Relaxed structures from a DFT study of interstitial B at the (111) twin boundary in MnP-type NiSi

They can include metastable forms and reference structures, such as a clean host or a free molecule. Learned potentials proposed many of the starting structures, and made any amorphous part.

A periodic cell (BNi120Si120), relaxed in r2SCAN with the first 42 atoms held:
241
Lattice="10.3848 6.2326 0 -7.9396 6.2326 0 0 0 25.4229" pbc="T T T"
Ni 0.103 1.314 0
Ni -0.793 5.013 0
Ni 5.316 5.013 0
Ni -1.729 7.547 0
Ni 4.38 7.547 0
Ni 3.484 11.246 0
Si -4.029 7.242 1.133
Si 2.079 7.241 1.133
Si 8.188 7.241 1.133
Ni 2.18 2.553 1.3
Si -0.035 3.245 1.3
Si -2.482 4.264 1.333
Si 3.626 4.264 1.333
Ni 0.349 8.785 1.3
Ni 6.457 8.785 1.3
Si -1.867 9.478 1.3
Si 4.241 9.478 1.3
Si 1.794 10.497 1.333
Ni -4.705 5.041 1.553
Ni 1.403 5.041 1.553
Ni 7.512 5.041 1.553
Si -6.441 6.582 1.653
Si -0.333 6.581 1.653
Si 5.776 6.581 1.653
Si -6.441 6.582 23.769
Si -0.333 6.581 23.769
Si 5.776 6.581 23.769
Ni -4.705 5.041 23.87
Ni 1.403 5.041 23.87
Ni 7.512 5.041 23.87
Ni 2.18 2.553 24.123
Si -0.035 3.245 24.123
Si -2.482 4.264 24.09
Si 3.626 4.264 24.09
Ni 0.349 8.785 24.123
Ni 6.457 8.785 24.123
Si -1.867 9.478 24.123
Si 4.241 9.478 24.123
Si 1.794 10.497 24.09
Si -4.029 7.242 24.29
Si 2.079 7.241 24.29
Si 8.188 7.241 24.29
Ni -2.553 6.247 2.484
Ni 3.556 6.247 2.481
Ni 9.663 6.248 2.483
Ni -1.696 2.527 2.755
Ni -3.527 8.759 2.755
Ni 2.581 8.759 2.754
Si 2.14 2.176 3.499
Si 0.306 8.408 3.499
Si 6.414 8.408 3.5
Ni 0.428 3.696 3.666
Ni -1.405 9.928 3.667
Ni 4.702 9.927 3.668
Si -4.288 5.478 3.804
Si 1.819 5.482 3.804
Si 7.927 5.48 3.806
Si -1.823 4.498 3.886
Si 4.284 4.498 3.882
Si 2.452 10.73 3.881
Ni -6.521 6.242 3.995
Ni -0.413 6.242 3.999
Ni 5.695 6.242 3.996
Si -0.301 1.537 4.24
Si -2.133 7.769 4.245
Si 3.973 7.767 4.244
Ni -4.386 7.477 4.979
Ni 1.718 7.48 4.983
Ni 7.828 7.479 4.982
Ni -3.54 3.738 5.236
Ni 2.565 3.742 5.232
Ni 0.737 9.971 5.233
Si 0.307 3.438 5.949
Si -1.521 9.669 5.952
Si 4.587 9.664 5.952
Ni -1.399 4.965 6.173
Ni 4.711 4.969 6.162
Ni 2.88 11.195 6.16
Si -6.112 6.733 6.303
Si -0.006 6.731 6.31
Si 6.105 6.732 6.307
Si -3.654 5.729 6.388
Si 2.454 5.732 6.384
Si 8.564 5.729 6.384
Ni -0.428 1.264 6.523
Ni -2.263 7.498 6.534
Ni 3.85 7.496 6.532
Si -2.135 2.793 6.742
Si 3.973 2.799 6.732
Si 2.142 9.025 6.741
Ni 1.712 2.496 7.455
Ni -0.116 8.722 7.46
Ni 5.993 8.722 7.463
Ni -5.377 4.979 7.71
Ni 0.734 4.981 7.713
Ni 6.842 4.984 7.712
Si 4.585 4.692 8.447
Si 2.745 10.916 8.441
Si -1.521 4.685 8.459
Ni -3.244 6.218 8.706
Ni 2.867 6.223 8.691
Ni 8.964 6.218 8.695
Si -0.004 1.735 8.805
Si -5.481 6.988 8.85
Si -1.824 7.964 8.813
Si 4.274 7.969 8.816
Si 0.635 6.979 8.887
Si 6.734 6.979 8.89
Ni -2.256 2.53 9.025
Ni 3.873 2.526 9.008
Ni 2.025 8.764 9.028
Si -3.969 4.051 9.203
Si 2.154 4.054 9.199
Si 0.315 10.285 9.201
Ni 5.988 3.709 9.934
Ni -0.141 3.693 9.974
Ni 4.136 9.937 9.95
Ni -7.208 6.201 10.172
Ni -1.106 6.215 10.205
Ni 4.997 6.22 10.217
Si -3.32 5.877 11.049
Si 2.776 5.892 11.032
Si 8.887 5.884 11.039
Ni -5.043 7.436 11.117
Ni 1.037 7.425 11.145
Ni 7.137 7.42 11.139
Si 0.577 1.912 11.352
Si -1.828 2.991 11.404
Si 4.332 3.023 11.376
Ni -4.032 3.687 11.409
Ni 2.081 3.701 11.415
Si -1.191 8.193 11.376
Si 4.917 8.2 11.378
Si 2.472 9.222 11.409
Ni 0.253 9.913 11.409
Si -5.764 5.226 11.573
Si 0.349 5.244 11.579
Si 6.464 5.225 11.578
Ni -1.108 1.215 12.711
B 2.176 2.165 12.711
Ni -1.954 4.926 12.711
Ni 4.158 4.919 12.711
Ni 3.228 7.447 12.711
Ni -2.908 7.472 12.712
Ni 2.316 11.155 12.71
Si -5.764 5.226 13.849
Si 0.349 5.244 13.844
Si 6.464 5.225 13.845
Si -1.828 2.991 14.018
Si 4.331 3.023 14.047
Ni -4.032 3.686 14.013
Ni 2.082 3.701 14.007
Si -1.191 8.191 14.047
Si 4.918 8.198 14.045
Si 2.472 9.222 14.012
Ni 0.253 9.912 14.014
Si 0.577 1.912 14.069
Ni -5.044 7.435 14.304
Ni 1.037 7.425 14.278
Ni 7.138 7.419 14.285
Si -3.32 5.876 14.374
Si 2.777 5.892 14.39
Si 8.888 5.883 14.383
Ni -1.107 6.215 15.219
Ni 4.997 6.22 15.208
Ni -7.208 6.201 15.251
Ni -0.14 3.692 15.448
Ni 5.989 3.708 15.489
Ni 4.137 9.936 15.471
Si -3.968 4.05 16.219
Si 2.155 4.053 16.223
Si 0.316 10.284 16.221
Ni -2.256 2.529 16.396
Ni 3.873 2.526 16.414
Ni 2.025 8.764 16.393
Si 0.636 6.979 16.536
Si 6.734 6.979 16.533
Si -0.004 1.734 16.618
Si -5.48 6.987 16.572
Si -1.824 7.962 16.61
Si 4.273 7.969 16.607
Ni -3.244 6.216 16.717
Ni 2.867 6.223 16.732
Ni 8.964 6.218 16.728
Si -1.52 4.683 16.963
Si 4.585 4.692 16.976
Si 2.746 10.915 16.981
Ni -5.375 4.979 17.712
Ni 0.735 4.981 17.709
Ni 6.843 4.984 17.711
Ni 1.713 2.495 17.968
Ni -0.116 8.722 17.963
Ni 5.994 8.722 17.96
Si -2.134 2.792 18.681
Si 3.974 2.798 18.691
Si 2.142 9.025 18.681
Ni -0.428 1.263 18.9
Ni -2.262 7.498 18.89
Ni 3.85 7.496 18.892
Si -3.653 5.729 19.035
Si 2.455 5.732 19.038
Si 8.565 5.729 19.038
Si -6.111 6.732 19.119
Si -0.005 6.73 19.112
Si 6.106 6.731 19.117
Ni -1.399 4.965 19.25
Ni 4.711 4.969 19.261
Ni 2.88 11.195 19.262
Si 0.307 3.437 19.473
Si -1.521 9.669 19.471
Si 4.587 9.664 19.471
Ni -3.54 3.738 20.186
Ni 2.565 3.742 20.19
Ni 0.737 9.971 20.189
Ni -4.387 7.476 20.443
Ni 1.717 7.479 20.439
Ni 7.828 7.478 20.441
Si -0.301 1.537 21.183
Si -2.133 7.769 21.178
Si 3.973 7.768 21.178
Ni -6.52 6.241 21.427
Ni -0.413 6.242 21.423
Ni 5.695 6.242 21.426
Si -1.823 4.498 21.536
Si 4.284 4.499 21.541
Si 2.453 10.73 21.542
Si -4.288 5.477 21.618
Si 1.819 5.482 21.619
Si 7.927 5.479 21.618
Ni 0.428 3.696 21.758
Ni -1.405 9.928 21.757
Ni 4.703 9.927 21.756
Si 2.139 2.176 21.924
Si 0.306 8.408 21.924
Si 6.414 8.408 21.923
Ni -1.697 2.527 22.669
Ni -3.528 8.759 22.668
Ni 2.581 8.759 22.669
Ni -2.553 6.247 22.938
Ni 3.555 6.247 22.941
Ni 9.663 6.247 22.939

A periodic cell (BNi120Si120), relaxed in r2SCAN with the first 42 atoms held:
241
Lattice="10.3848 6.2326 0 -7.9396 6.2326 0 0 0 25.4229" pbc="T T T"
Ni 0.103 1.314 0
Ni -0.793 5.013 0
Ni 5.316 5.013 0
Ni -1.729 7.547 0
Ni 4.38 7.547 0
Ni 3.484 11.246 0
Si -4.029 7.242 1.133
Si 2.079 7.241 1.133
Si 8.188 7.241 1.133
Ni 2.18 2.553 1.3
Si -0.035 3.245 1.3
Si -2.482 4.264 1.333
Si 3.626 4.264 1.333
Ni 0.349 8.785 1.3
Ni 6.457 8.785 1.3
Si -1.867 9.478 1.3
Si 4.241 9.478 1.3
Si 1.794 10.497 1.333
Ni -4.705 5.041 1.553
Ni 1.403 5.041 1.553
Ni 7.512 5.041 1.553
Si -6.441 6.582 1.653
Si -0.333 6.581 1.653
Si 5.776 6.581 1.653
Si -6.441 6.582 23.769
Si -0.333 6.581 23.769
Si 5.776 6.581 23.769
Ni -4.705 5.041 23.87
Ni 1.403 5.041 23.87
Ni 7.512 5.041 23.87
Ni 2.18 2.553 24.123
Si -0.035 3.245 24.123
Si -2.482 4.264 24.09
Si 3.626 4.264 24.09
Ni 0.349 8.785 24.123
Ni 6.457 8.785 24.123
Si -1.867 9.478 24.123
Si 4.241 9.478 24.123
Si 1.794 10.497 24.09
Si -4.029 7.242 24.29
Si 2.079 7.241 24.29
Si 8.188 7.241 24.29
Ni -2.553 6.247 2.483
Ni 3.556 6.247 2.479
Ni 9.662 6.248 2.482
Ni -1.698 2.528 2.754
Ni -3.526 8.759 2.755
Ni 2.581 8.758 2.754
Si 2.139 2.176 3.497
Si 0.308 8.407 3.5
Si 6.417 8.407 3.502
Ni 0.428 3.696 3.661
Ni -1.403 9.928 3.668
Ni 4.705 9.925 3.663
Si -4.288 5.478 3.802
Si 1.82 5.482 3.804
Si 7.929 5.481 3.807
Si -1.824 4.498 3.887
Si 4.285 4.5 3.879
Si 2.452 10.729 3.878
Ni -6.521 6.241 3.992
Ni -0.412 6.242 3.999
Ni 5.698 6.241 3.997
Si -0.303 1.537 4.24
Si -2.131 7.769 4.246
Si 3.974 7.764 4.241
Ni -4.384 7.478 4.975
Ni 1.718 7.478 4.987
Ni 7.828 7.479 4.989
Ni -3.542 3.741 5.241
Ni 2.566 3.742 5.227
Ni 0.739 9.971 5.233
Si 0.302 3.441 5.941
Si 4.583 9.655 5.943
Si -1.516 9.671 5.953
Ni -1.401 4.967 6.172
Ni 4.713 4.967 6.16
Ni 2.879 11.193 6.156
Si -6.115 6.731 6.287
Si -0.006 6.73 6.312
Si 6.108 6.725 6.31
Si -3.646 5.735 6.389
Si 2.455 5.727 6.386
Si 8.567 5.728 6.39
Ni -0.429 1.267 6.524
Ni -2.262 7.5 6.537
Ni 3.849 7.492 6.528
Si -2.133 2.797 6.75
Si 3.976 2.801 6.723
Si 2.146 9.027 6.743
Ni 1.71 2.498 7.437
Ni -0.109 8.723 7.457
Ni 5.993 8.713 7.453
Ni -5.37 4.968 7.686
Ni 0.733 4.98 7.711
Ni 6.848 4.98 7.719
Si 4.589 4.681 8.445
Si 2.756 10.92 8.441
Si -1.527 4.7 8.46
Ni -3.264 6.233 8.731
Ni 2.867 6.21 8.697
Ni 8.973 6.215 8.702
Si -0.007 1.744 8.81
Si -5.508 6.981 8.794
Si 4.287 7.942 8.812
Si -1.818 7.966 8.814
Si 0.642 6.981 8.886
Si 6.747 6.978 8.896
Ni -2.251 2.533 9.036
Ni 3.865 2.527 8.99
Ni 2.038 8.762 9.032
Si -3.97 4.04 9.185
Si 2.146 4.043 9.196
Si 0.323 10.281 9.206
Ni 5.99 3.701 9.945
Ni 4.158 9.917 9.927
Ni -0.13 3.707 9.952
Ni -7.213 6.221 10.179
Ni -1.086 6.221 10.212
Ni 5.013 6.196 10.211
Si -3.256 5.806 11.024
Si 2.787 5.881 11.042
Ni -4.983 7.426 10.992
Si 8.902 5.873 11.055
Ni 1.046 7.414 11.148
Ni 7.161 7.409 11.157
Si 0.682 1.962 11.364
Si -1.787 2.963 11.411
Si 4.313 3.034 11.364
Ni -4.019 3.658 11.391
Ni 2.096 3.686 11.403
Si -1.177 8.195 11.381
Si 4.935 8.17 11.37
Si 2.489 9.19 11.402
Ni 0.281 9.906 11.414
Si -5.81 5.184 11.562
Si 0.374 5.223 11.579
Si 6.484 5.214 11.58
Ni -0.997 1.2 12.712
Ni -1.905 4.897 12.711
Ni 4.164 4.911 12.712
B -4.743 6.563 12.712
Ni -2.92 7.43 12.711
Ni 3.247 7.436 12.712
Ni 2.399 11.126 12.711
Si 0.374 5.223 13.844
Si 6.485 5.215 13.844
Si -5.81 5.185 13.861
Si -1.787 2.963 14.012
Ni -4.019 3.658 14.031
Ni 2.096 3.685 14.02
Si -1.177 8.194 14.042
Si 2.488 9.19 14.02
Ni 0.28 9.905 14.008
Si 0.683 1.962 14.059
Si 4.314 3.033 14.059
Si 4.936 8.169 14.052
Ni 1.046 7.414 14.274
Ni 7.162 7.408 14.267
Si -3.255 5.806 14.399
Si 2.787 5.88 14.381
Si 8.903 5.873 14.368
Ni -4.983 7.426 14.432
Ni -7.213 6.221 15.244
Ni -1.086 6.22 15.211
Ni 5.013 6.196 15.213
Ni -0.129 3.706 15.471
Ni 5.991 3.7 15.479
Ni 4.158 9.916 15.495
Si -3.969 4.04 16.237
Si 2.147 4.042 16.226
Si 0.324 10.28 16.216
Ni -2.25 2.533 16.386
Ni 3.866 2.526 16.433
Ni 2.038 8.762 16.39
Si 0.643 6.981 16.536
Si 6.747 6.979 16.527
Si -0.007 1.743 16.614
Si -5.508 6.981 16.629
Si 4.286 7.942 16.612
Si -1.818 7.965 16.609
Ni -3.264 6.233 16.692
Ni 2.867 6.209 16.727
Ni 8.973 6.214 16.721
Si -1.527 4.699 16.962
Si 4.59 4.68 16.978
Si 2.756 10.919 16.981
Ni -5.369 4.967 17.736
Ni 0.734 4.98 17.712
Ni 6.849 4.98 17.703
Ni 1.71 2.498 17.986
Ni -0.109 8.722 17.965
Ni 5.993 8.713 17.97
Si -2.133 2.797 18.673
Si 3.976 2.801 18.7
Si 2.146 9.027 18.679
Ni -0.429 1.266 18.899
Ni -2.262 7.5 18.887
Ni 3.849 7.491 18.896
Si -3.646 5.736 19.034
Si 2.455 5.727 19.037
Si 8.568 5.728 19.033
Si -6.115 6.73 19.136
Si -0.006 6.729 19.11
Si 6.108 6.724 19.113
Ni -1.401 4.967 19.25
Ni 4.713 4.967 19.263
Ni 2.879 11.193 19.265
Si 0.302 3.441 19.483
Si -1.517 9.671 19.47
Si 4.582 9.655 19.48
Ni -3.542 3.741 20.181
Ni 2.565 3.742 20.196
Ni 0.738 9.972 20.189
Ni -4.385 7.478 20.448
Ni 1.717 7.478 20.435
Ni 7.827 7.479 20.434
Si -0.304 1.538 21.183
Si -2.132 7.77 21.177
Si 3.973 7.765 21.182
Ni -6.521 6.241 21.43
Ni -0.413 6.242 21.423
Ni 5.698 6.242 21.425
Si -1.824 4.498 21.535
Si 4.285 4.5 21.544
Si 2.453 10.729 21.544
Si -4.288 5.477 21.621
Si 1.82 5.483 21.62
Si 7.929 5.48 21.616
Ni 0.427 3.696 21.764
Ni -1.403 9.928 21.756
Ni 4.705 9.925 21.761
Si 2.138 2.176 21.926
Si 0.307 8.408 21.923
Si 6.416 8.408 21.922
Ni -1.698 2.528 22.669
Ni -3.526 8.759 22.668
Ni 2.58 8.758 22.669
Ni -2.553 6.247 22.939
Ni 3.556 6.247 22.943
Ni 9.662 6.247 22.94

A periodic cell (BNi120Si120), relaxed in r2SCAN with the first 42 atoms held:
241
Lattice="10.3848 6.2326 0 -7.9396 6.2326 0 0 0 25.4229" pbc="T T T"
Ni 0.103 1.314 0
Ni -0.793 5.013 0
Ni 5.316 5.013 0
Ni -1.729 7.547 0
Ni 4.38 7.547 0
Ni 3.484 11.246 0
Si -4.029 7.242 1.133
Si 2.079 7.241 1.133
Si 8.188 7.241 1.133
Ni 2.18 2.553 1.3
Si -0.035 3.245 1.3
Si -2.482 4.264 1.333
Si 3.626 4.264 1.333
Ni 0.349 8.785 1.3
Ni 6.457 8.785 1.3
Si -1.867 9.478 1.3
Si 4.241 9.478 1.3
Si 1.794 10.497 1.333
Ni -4.705 5.041 1.553
Ni 1.403 5.041 1.553
Ni 7.512 5.041 1.553
Si -6.441 6.582 1.653
Si -0.333 6.581 1.653
Si 5.776 6.581 1.653
Si -6.441 6.582 23.769
Si -0.333 6.581 23.769
Si 5.776 6.581 23.769
Ni -4.705 5.041 23.87
Ni 1.403 5.041 23.87
Ni 7.512 5.041 23.87
Ni 2.18 2.553 24.123
Si -0.035 3.245 24.123
Si -2.482 4.264 24.09
Si 3.626 4.264 24.09
Ni 0.349 8.785 24.123
Ni 6.457 8.785 24.123
Si -1.867 9.478 24.123
Si 4.241 9.478 24.123
Si 1.794 10.497 24.09
Si -4.029 7.242 24.29
Si 2.079 7.241 24.29
Si 8.188 7.241 24.29
Ni -2.554 6.248 2.482
Ni 3.556 6.247 2.483
Ni 9.665 6.248 2.48
Ni -1.696 2.525 2.754
Ni -3.529 8.76 2.755
Ni 2.583 8.758 2.755
Si 2.141 2.174 3.502
Si 0.309 8.408 3.497
Si 6.417 8.407 3.5
Ni 0.429 3.693 3.663
Ni -1.403 9.928 3.661
Ni 4.706 9.928 3.667
Si -4.287 5.481 3.807
Si 1.822 5.477 3.802
Si 7.929 5.482 3.804
Si -1.824 4.496 3.878
Si 4.285 4.498 3.887
Si 2.454 10.732 3.879
Ni -6.518 6.241 3.997
Ni -0.412 6.24 3.992
Ni 5.697 6.242 3.999
Si -0.302 1.531 4.241
Si -2.133 7.769 4.24
Si 3.978 7.769 4.245
Ni -4.387 7.479 4.989
Ni 1.726 7.478 4.975
Ni 7.827 7.478 4.987
Ni -3.536 3.738 5.233
Ni 2.568 3.74 5.241
Ni 0.736 9.974 5.227
Si 0.308 3.422 5.942
Si -1.527 9.672 5.941
Si 4.593 9.67 5.953
Ni -1.396 4.96 6.156
Ni 4.709 4.966 6.172
Ni 2.884 11.199 6.16
Si -6.106 6.724 6.309
Si -0.005 6.73 6.287
Si 6.104 6.729 6.312
Si -3.647 5.728 6.39
Si 2.464 5.735 6.389
Si 8.564 5.727 6.386
Ni -0.426 1.259 6.528
Ni -2.259 7.499 6.525
Ni 3.848 7.499 6.536
Si -2.129 2.794 6.743
Si 3.977 2.797 6.749
Si 2.146 9.034 6.723
Ni -0.12 8.73 7.437
Ni 1.718 2.479 7.453
Ni 6.001 8.722 7.457
Ni -5.366 4.979 7.719
Ni 0.74 4.967 7.686
Ni 6.843 4.98 7.711
Si -1.519 4.687 8.441
Si 2.76 10.913 8.445
Si 4.583 4.699 8.46
Ni -3.24 6.215 8.703
Ni 2.847 6.233 8.732
Ni 8.978 6.209 8.697
Si 0.012 1.709 8.812
Si 0.602 6.981 8.793
Si -1.835 7.975 8.81
Si 4.293 7.965 8.814
Si -5.467 6.977 8.896
Si 6.754 6.981 8.886
Ni -2.236 2.529 9.033
Ni 3.86 2.532 9.035
Ni 2.037 8.759 8.989
Si -3.951 4.047 9.206
Si 2.141 4.039 9.184
Si 0.317 10.275 9.196
Ni -0.116 3.684 9.927
Ni 4.162 9.933 9.945
Ni 5.982 3.706 9.952
Ni -7.2 6.195 10.211
Ni -1.101 6.22 10.18
Ni 5.026 6.22 10.211
Si 2.858 5.805 11.023
Si 8.898 5.88 11.043
Ni 1.131 7.424 10.989
Si -3.31 5.872 11.055
Ni 7.157 7.414 11.149
Ni -5.051 7.407 11.156
Si 0.662 1.937 11.37
Si -1.785 2.956 11.402
Si 4.325 2.962 11.41
Ni -3.993 3.672 11.414
Ni 2.093 3.657 11.39
Si -1.145 8.194 11.364
Si 4.935 8.193 11.38
Si 2.485 9.266 11.364
Ni 0.268 9.917 11.403
Si -5.728 5.214 11.58
Si 0.304 5.184 11.562
Si 6.486 5.222 11.579
Ni -1.026 1.203 12.712
Ni -1.873 4.892 12.711
Ni 4.208 4.896 12.711
B 1.37 6.564 12.712
Ni -2.824 7.432 12.711
Ni 3.192 7.429 12.711
Ni 2.337 11.143 12.711
Si -5.728 5.214 13.844
Si 6.486 5.221 13.844
Si 0.305 5.184 13.861
Si -1.786 2.956 14.02
Si 4.325 2.962 14.012
Ni -3.994 3.671 14.008
Ni 2.093 3.656 14.033
Si 4.934 8.192 14.042
Ni 0.268 9.916 14.019
Si 0.662 1.935 14.053
Si -1.145 8.193 14.059
Si 2.485 9.265 14.059
Ni -5.05 7.407 14.268
Ni 7.157 7.413 14.273
Si 2.859 5.804 14.399
Si -3.31 5.871 14.367
Si 8.898 5.88 14.381
Ni 1.131 7.424 14.434
Ni -7.2 6.195 15.213
Ni -1.102 6.219 15.243
Ni 5.026 6.219 15.212
Ni -0.116 3.683 15.495
Ni 5.982 3.706 15.471
Ni 4.162 9.932 15.478
Si -3.95 4.047 16.216
Si 2.141 4.038 16.238
Si 0.318 10.274 16.226
Ni -2.236 2.529 16.389
Ni 3.861 2.532 16.386
Ni 2.037 8.759 16.433
Si -5.467 6.978 16.527
Si 6.754 6.981 16.537
Si 0.012 1.709 16.611
Si 0.602 6.98 16.63
Si -1.835 7.974 16.613
Si 4.292 7.964 16.609
Ni -3.241 6.214 16.72
Ni 2.846 6.232 16.692
Ni 8.978 6.208 16.727
Si -1.519 4.686 16.981
Si 4.583 4.698 16.962
Si 2.761 10.912 16.978
Ni -5.365 4.979 17.703
Ni 0.741 4.966 17.737
Ni 6.844 4.979 17.711
Ni 1.718 2.479 17.97
Ni -0.12 8.73 17.986
Ni 6.001 8.722 17.966
Si -2.129 2.794 18.679
Si 3.977 2.797 18.673
Si 2.147 9.034 18.7
Ni -0.426 1.258 18.896
Ni -2.259 7.498 18.898
Ni 3.848 7.499 18.887
Si -3.647 5.728 19.033
Si 2.463 5.735 19.034
Si 8.564 5.727 19.037
Si -6.106 6.724 19.113
Si -0.006 6.729 19.136
Si 6.104 6.729 19.11
Ni -1.396 4.96 19.265
Ni 4.709 4.967 19.251
Ni 2.883 11.2 19.263
Si 0.307 3.422 19.48
Si -1.528 9.672 19.483
Si 4.592 9.67 19.47
Ni -3.537 3.739 20.189
Ni 2.567 3.741 20.181
Ni 0.735 9.975 20.195
Ni -4.388 7.479 20.435
Ni 1.725 7.477 20.448
Ni 7.826 7.478 20.436
Si -0.303 1.532 21.182
Si -2.134 7.77 21.183
Si 3.977 7.769 21.178
Ni -6.518 6.241 21.425
Ni -0.413 6.24 21.43
Ni 5.697 6.242 21.423
Si -1.824 4.496 21.544
Si 4.285 4.498 21.535
Si 2.454 10.732 21.544
Si -4.287 5.48 21.616
Si 1.821 5.477 21.621
Si 7.928 5.482 21.62
Ni 0.429 3.693 21.76
Ni -1.403 9.928 21.764
Ni 4.705 9.928 21.756
Si 2.14 2.175 21.921
Si 0.308 8.408 21.926
Si 6.416 8.407 21.923
Ni -1.696 2.525 22.669
Ni -3.529 8.761 22.668
Ni 2.582 8.759 22.668
Ni -2.554 6.247 22.94
Ni 3.556 6.247 22.939
Ni 9.665 6.247 22.943
